Relaxed structures from a DFT study of atomic H adsorbed on Si-terminated hexagonal MoSi2(10-11)

They can include metastable forms and reference structures, such as a clean host or a free molecule. Learned potentials proposed many of the starting structures, and made any amorphous part.

A slab (HMo18Si42), relaxed in rev-vdW-DF2 with the first 27 atoms held:
61
Lattice="10.3614 0 0 -1.1248 10.3002 0 0 0 22.5" pbc="T T F"
Si 4.466 0.665 6
Si 9.451 2.389 6.018
Si 7.545 4.098 6
Si 2.169 5.822 6.018
Si 0.262 7.532 6
Si 5.248 9.255 6.018
Si 1.502 1.751 6.596
Si 4.58 5.184 6.596
Si 7.659 8.617 6.596
Si 7.383 1.099 7.139
Mo 5.476 2.832 7.148
Si 0.1 4.532 7.139
Mo 8.555 6.265 7.148
Si 3.179 7.965 7.139
Mo 1.273 9.699 7.148
Mo 9.818 0.487 7.717
Mo 2.536 3.92 7.717
Mo 5.614 7.354 7.717
Si 3.408 1.566 8.296
Mo 8.417 3.292 8.287
Si 6.487 4.999 8.296
Mo 1.134 6.726 8.287
Si -0.796 8.433 8.296
Mo 4.213 10.159 8.287
Si 0.491 2.657 8.839
Si 3.57 6.09 8.839
Si 6.649 9.524 8.839
Si 1.392 0.37 9.371
Si 6.37 2.102 9.421
Si 4.475 3.805 9.371
Si 9.44 5.539 9.427
Si 7.547 7.241 9.374
Si 2.158 8.962 9.431
Si 8.773 1.477 10.079
Si 1.479 4.914 10.069
Si 4.564 8.347 10.086
Mo 2.346 2.559 10.483
Mo 5.44 5.987 10.489
Mo 8.5 9.422 10.478
Si 4.267 0.831 10.575
Si 7.352 4.266 10.585
Si 0.07 7.7 10.597
Mo 6.696 0.203 11.173
Mo 9.781 3.623 11.167
Mo 2.511 7.051 11.187
Mo 5.256 3.04 11.619
Mo 8.349 6.489 11.616
Mo 1.05 9.92 11.61
Si 0.309 1.276 11.837
Si 3.34 4.684 11.805
Si 6.487 8.173 11.832
Si 7.677 2.392 12.216
Si 0.386 5.816 12.226
Si 3.442 9.302 12.238
Si 8.768 0.029 12.836
Si 3.22 1.731 12.826
Si 1.471 3.436 12.85
Si 4.588 6.979 12.819
Si 9.372 8.619 12.832
Si 5.979 5.079 12.867
H 7.466 5.63 13.205

A slab (HMo18Si42), relaxed in rev-vdW-DF2 with the first 27 atoms held:
61
Lattice="10.3614 0 0 -1.1248 10.3002 0 0 0 22.5" pbc="T T F"
Si 4.466 0.665 6
Si 9.451 2.389 6.018
Si 7.545 4.098 6
Si 2.169 5.822 6.018
Si 0.262 7.532 6
Si 5.248 9.255 6.018
Si 1.502 1.751 6.596
Si 4.58 5.184 6.596
Si 7.659 8.617 6.596
Si 7.383 1.099 7.139
Mo 5.476 2.832 7.148
Si 0.1 4.532 7.139
Mo 8.555 6.265 7.148
Si 3.179 7.965 7.139
Mo 1.273 9.699 7.148
Mo 9.818 0.487 7.717
Mo 2.536 3.92 7.717
Mo 5.614 7.354 7.717
Si 3.408 1.566 8.296
Mo 8.417 3.292 8.287
Si 6.487 4.999 8.296
Mo 1.134 6.726 8.287
Si -0.796 8.433 8.296
Mo 4.213 10.159 8.287
Si 0.491 2.657 8.839
Si 3.57 6.09 8.839
Si 6.649 9.524 8.839
Si 1.386 0.371 9.379
Si 6.364 2.112 9.422
Si 4.466 3.806 9.375
Si 9.439 5.52 9.424
Si 7.547 7.24 9.385
Si 2.17 8.976 9.427
Si 8.766 1.481 10.066
Si 1.491 4.909 10.081
Si 4.564 8.339 10.072
Mo 2.345 2.558 10.478
Mo 5.419 5.987 10.478
Si 0.097 7.675 10.514
Mo 8.489 9.414 10.546
Si 4.267 0.84 10.579
Si 7.357 4.263 10.589
Mo 6.675 0.201 11.145
Mo 9.787 3.625 11.182
Mo 2.51 7.054 11.184
Mo 5.265 3.051 11.608
Mo 8.346 6.468 11.622
Mo 1.072 9.912 11.615
Si 0.322 1.273 11.837
Si 3.398 4.706 11.829
Si 6.443 8.129 11.817
Si 0.403 5.815 12.23
Si 3.474 9.275 12.221
Si 7.651 2.39 12.252
Si 8.683 0.139 12.736
Si -0.724 8.412 12.719
Si 3.244 1.741 12.824
Si 1.497 3.437 12.835
Si 6.3 5.156 12.818
Si 4.592 6.881 12.843
H 7.723 9.86 14.124

A slab (HMo18Si42), relaxed in rev-vdW-DF2 with the first 27 atoms held:
61
Lattice="10.3614 0 0 -1.1248 10.3002 0 0 0 22.5" pbc="T T F"
Si 4.466 0.665 6
Si 9.451 2.389 6.018
Si 7.545 4.098 6
Si 2.169 5.822 6.018
Si 0.262 7.532 6
Si 5.248 9.255 6.018
Si 1.502 1.751 6.596
Si 4.58 5.184 6.596
Si 7.659 8.617 6.596
Si 7.383 1.099 7.139
Mo 5.476 2.832 7.148
Si 0.1 4.532 7.139
Mo 8.555 6.265 7.148
Si 3.179 7.965 7.139
Mo 1.273 9.699 7.148
Mo 9.818 0.487 7.717
Mo 2.536 3.92 7.717
Mo 5.614 7.354 7.717
Si 3.408 1.566 8.296
Mo 8.417 3.292 8.287
Si 6.487 4.999 8.296
Mo 1.134 6.726 8.287
Si -0.796 8.433 8.296
Mo 4.213 10.159 8.287
Si 0.491 2.657 8.839
Si 3.57 6.09 8.839
Si 6.649 9.524 8.839
Si 1.391 0.372 9.377
Si 6.363 2.104 9.426
Si 4.472 3.805 9.371
Si 9.454 5.539 9.422
Si 7.548 7.24 9.377
Si 2.154 8.968 9.43
Si 8.767 1.474 10.076
Si 1.498 4.906 10.066
Si 4.557 8.348 10.078
Mo 2.344 2.554 10.48
Mo 5.426 5.994 10.482
Mo 8.503 9.414 10.493
Si 4.275 0.84 10.587
Si 7.356 4.279 10.577
Si 0.069 7.699 10.62
Mo 6.697 0.199 11.172
Mo 9.778 3.63 11.155
Mo 2.505 7.052 11.18
Mo 5.262 3.062 11.612
Mo 8.339 6.486 11.633
Mo 1.065 9.924 11.618
Si 0.304 1.292 11.837
Si 3.39 4.708 11.827
Si 6.443 8.147 11.816
Si 7.658 2.428 12.228
Si 0.424 5.754 12.196
Si 3.464 9.27 12.227
Si 8.725 0.076 12.817
Si 3.233 1.746 12.828
Si 1.485 3.436 12.844
Si 6.3 5.169 12.822
Si 4.582 6.888 12.838
Si -0.963 8.849 12.876
H 8.873 7.314 13.247

A slab (HMo18Si42), relaxed in rev-vdW-DF2 with the first 27 atoms held:
61
Lattice="10.3614 0 0 -1.1248 10.3002 0 0 0 22.5" pbc="T T F"
Si 4.466 0.665 6
Si 9.451 2.389 6.018
Si 7.545 4.098 6
Si 2.169 5.822 6.018
Si 0.262 7.532 6
Si 5.248 9.255 6.018
Si 1.502 1.751 6.596
Si 4.58 5.184 6.596
Si 7.659 8.617 6.596
Si 7.383 1.099 7.139
Mo 5.476 2.832 7.148
Si 0.1 4.532 7.139
Mo 8.555 6.265 7.148
Si 3.179 7.965 7.139
Mo 1.273 9.699 7.148
Mo 9.818 0.487 7.717
Mo 2.536 3.92 7.717
Mo 5.614 7.354 7.717
Si 3.408 1.566 8.296
Mo 8.417 3.292 8.287
Si 6.487 4.999 8.296
Mo 1.134 6.726 8.287
Si -0.796 8.433 8.296
Mo 4.213 10.159 8.287
Si 0.491 2.657 8.839
Si 3.57 6.09 8.839
Si 6.649 9.524 8.839
Si 1.396 0.365 9.385
Si 6.367 2.11 9.427
Si 4.468 3.805 9.38
Si 9.441 5.523 9.425
Si 7.547 7.237 9.376
Si 2.165 8.966 9.431
Si 8.777 1.482 10.082
Si 1.499 4.905 10.082
Si 4.566 8.353 10.088
Mo 2.346 2.549 10.485
Mo 5.403 6.002 10.495
Si 0.038 7.673 10.539
Mo 8.508 9.421 10.478
Si 4.278 0.835 10.585
Si 7.351 4.28 10.597
Mo 6.721 0.203 11.166
Mo 9.788 3.616 11.174
Mo 2.468 7.081 11.206
Mo 5.261 3.053 11.617
Mo 8.344 6.487 11.621
Mo 1.085 9.868 11.645
Si 0.343 1.267 11.833
Si 6.477 8.149 11.838
Si 3.397 4.728 11.857
Si 7.661 2.414 12.231
Si 0.368 5.794 12.214
Si 3.556 9.323 12.258
H 1.504 8.158 12.473
Si 8.766 0.051 12.817
Si 3.224 1.728 12.836
Si 1.515 3.453 12.839
Si 6.295 5.179 12.834
Si 9.309 8.612 12.834
Si 4.556 6.915 12.871
